Relaxed structures: AlAs0.375P0.625/Al0.6875Ga0.3125As on GaAs0.875P0.125(110)

Each layer is strained to the substrate's lattice, and an alloy is one quasirandom cell.

Bulk AlAs0.375P0.625, strained in its (110) plane (AlAs0.375P0.625), relaxed in r2SCAN+rVV10:
{"group": "Pm", "cell": {"a": 7.764, "b": 7.954, "c": 11.248, "beta": 90.0}, "sites": [["Al", "1a", 0.3689, 0, 0.747], ["Al", "1a", 0.3748, 0, 0.2494], ["Al", "1a", 0.8754, 0, 0.2429], ["Al", "1a", 0.8809, 0, 0.7455], ["Al", "1b", 0.3688, 0.5, 0.2535], ["Al", "1b", 0.3746, 0.5, 0.7509], ["Al", "1b", 0.8754, 0.5, 0.7494], ["Al", "1b", 0.881, 0.5, 0.2469], ["Al", "2c", 0.1196, 0.2503, 0.994], ["Al", "2c", 0.1241, 0.256, 0.5025], ["Al", "2c", 0.6258, 0.2503, 0.5065], ["Al", "2c", 0.6306, 0.2562, 0.9979], ["As", "1a", 0.1227, 0, 0.3781], ["As", "1a", 0.6264, 0, 0.8739], ["As", "1a", 0.6274, 0, 0.378], ["As", "1b", 0.6271, 0.5, 0.3779], ["As", "2c", 0.3732, 0.2519, 0.1236], ["P", "1a", 0.1233, 0, 0.8736], ["P", "1b", 0.1226, 0.5, 0.3779], ["P", "1b", 0.1234, 0.5, 0.8737], ["P", "1b", 0.6267, 0.5, 0.8735], ["P", "2c", 0.3731, 0.2518, 0.6279], ["P", "2c", 0.8769, 0.2518, 0.628], ["P", "2c", 0.877, 0.2518, 0.1236]]}

Bulk Al0.6875Ga0.3125As, strained in its (110) plane (11 Al, 16 As and 5 Ga atoms), relaxed in r2SCAN+rVV10:
32
Lattice="7.9535 0 0 0 11.248 0 0 0 8.0394" pbc="T T T"
Al 0.001 -0.001 1.003
Al 3.976 0.001 1.003
As 1.987 4.214 1.005
As 5.967 4.212 1.004
Al 3.979 5.626 1.007
Al 7.952 5.631 1.006
As 1.99 9.837 1.006
As 5.965 9.838 1.004
As 0 1.401 3.014
As 3.977 1.399 3.014
Al 1.99 2.816 3.017
Al 5.964 2.816 3.016
As 0.002 7.024 3.014
As 3.974 7.027 3.014
Al 1.985 8.441 3.016
Ga 5.966 8.439 3.016
Ga 0 0 5.027
Al 3.975 0.008 5.027
As 1.986 4.215 5.025
As 5.967 4.214 5.025
Ga 3.979 5.633 5.025
Al 7.952 5.634 5.024
As 1.991 9.838 5.023
As 5.962 9.84 5.025
As -0.001 1.403 7.035
As 3.978 1.401 7.036
Al 1.99 2.817 7.033
Al 5.964 2.816 7.033
As 0 7.023 7.035
As 3.977 7.026 7.036
Ga 1.987 8.442 7.031
Ga 5.967 8.441 7.032

A superlattice of the two layers (54 Al, 44 As, 10 Ga and 20 P atoms), relaxed in r2SCAN:
128
Lattice="7.9535 0 0 0 11.248 0 0 0 31.6061" pbc="T T T"
Al 3.978 11.152 0.95
Al 7.952 11.151 0.947
As 1.988 4.253 0.958
P 5.966 4.25 0.955
Al 4.023 5.633 1.007
Al 7.907 5.636 1.009
P 1.989 9.816 0.954
P 5.965 9.817 0.969
As 3.993 1.377 2.904
As 7.937 1.377 2.902
Al 1.989 2.785 2.903
Al 5.965 2.834 2.856
P 3.992 7.057 2.916
P 7.939 7.057 2.919
Al 1.988 8.387 2.858
Al 5.965 8.433 2.914
As 1.988 4.235 4.867
As 5.965 4.235 4.864
Al 3.979 5.682 4.867
Al 7.951 5.682 4.868
As 1.988 9.819 4.857
P 5.965 9.816 4.869
Al 4.026 11.213 4.903
Al 7.905 11.213 4.901
P 3.991 1.379 6.815
P 7.939 1.379 6.815
Al 1.989 2.72 6.799
Al 5.965 2.764 6.838
P 3.991 7.051 6.814
P 7.94 7.051 6.814
Al 1.988 8.375 6.835
Al 5.965 8.416 6.799
As 1.988 4.238 8.724
P 5.965 4.237 8.714
Al 4.024 5.639 8.731
Al 7.907 5.639 8.731
P 1.988 9.816 8.718
P 5.965 9.817 8.722
Al 3.979 11.169 8.698
Al 7.952 11.169 8.698
Al 5.965 2.836 10.625
Al 1.989 8.39 10.623
As 3.993 1.375 10.673
As 7.938 1.374 10.673
Al 1.989 2.789 10.683
P 3.991 7.053 10.66
P 7.939 7.053 10.66
Al 5.965 8.435 10.67
As 1.989 4.243 12.641
As 5.965 4.243 12.622
Al 3.978 5.683 12.618
Al 7.952 5.683 12.617
As 1.989 9.814 12.622
P 5.965 9.81 12.629
Al 4.023 11.205 12.673
Al 7.908 11.205 12.673
Al 5.965 8.394 14.543
P 3.984 1.394 14.57
P 7.946 1.394 14.572
Al 1.989 2.733 14.57
Al 5.965 2.746 14.57
P 3.984 7.043 14.567
P 7.946 7.044 14.565
Al 1.989 8.362 14.585
Al -0.001 0.025 16.513
Al 3.978 0.026 16.51
As 1.988 4.215 16.526
As 5.966 4.214 16.53
Al 3.981 5.643 16.49
Al 7.95 5.645 16.487
As 1.989 9.847 16.536
As 5.965 9.848 16.518
As 0.001 1.417 18.532
As 3.975 1.414 18.531
Al 1.99 2.838 18.548
As 0.003 7.029 18.517
As 3.972 7.034 18.517
Al 1.985 8.457 18.547
Ga 5.966 8.453 18.537
Al 5.963 2.833 18.55
Ga 0 0.015 20.546
Al 3.975 0.021 20.545
Al 7.951 5.649 20.539
Ga 3.978 5.65 20.542
As 5.961 9.852 20.547
As 1.986 4.231 20.554
As 5.967 4.229 20.557
As 1.991 9.85 20.554
As 3.978 1.413 22.557
As 7.953 1.416 22.558
Al 1.99 2.83 22.557
Al 5.963 2.83 22.562
As 0 7.036 22.555
As 3.978 7.04 22.558
Ga 1.987 8.456 22.562
Ga 5.967 8.456 22.557
Al 0.001 0.012 24.564
Al 3.976 0.014 24.565
As 1.987 4.229 24.565
As 5.967 4.225 24.573
Al 3.979 5.639 24.569
Al 7.952 5.644 24.569
As 1.989 9.849 24.578
As 5.965 9.851 24.572
As 0.001 1.418 26.569
As 3.976 1.415 26.571
Al 1.99 2.832 26.574
Al 5.964 2.83 26.587
As 0.002 7.034 26.582
As 3.974 7.037 26.58
Al 1.985 8.453 26.588
Ga 5.966 8.451 26.586
Al 3.977 0.028 28.583
Ga 7.951 0.022 28.582
As 1.985 4.221 28.586
As 5.968 4.218 28.606
Ga 3.979 5.644 28.594
Al 7.951 5.645 28.595
As 1.991 9.854 28.596
As 5.961 9.856 28.593
As 3.986 1.397 30.607
As 7.946 1.398 30.607
Al 1.99 2.814 30.59
Al 5.964 2.845 30.636
As 3.983 7.043 30.607
As 7.947 7.04 30.606
Ga 1.987 8.462 30.617
Ga 5.967 8.471 30.615
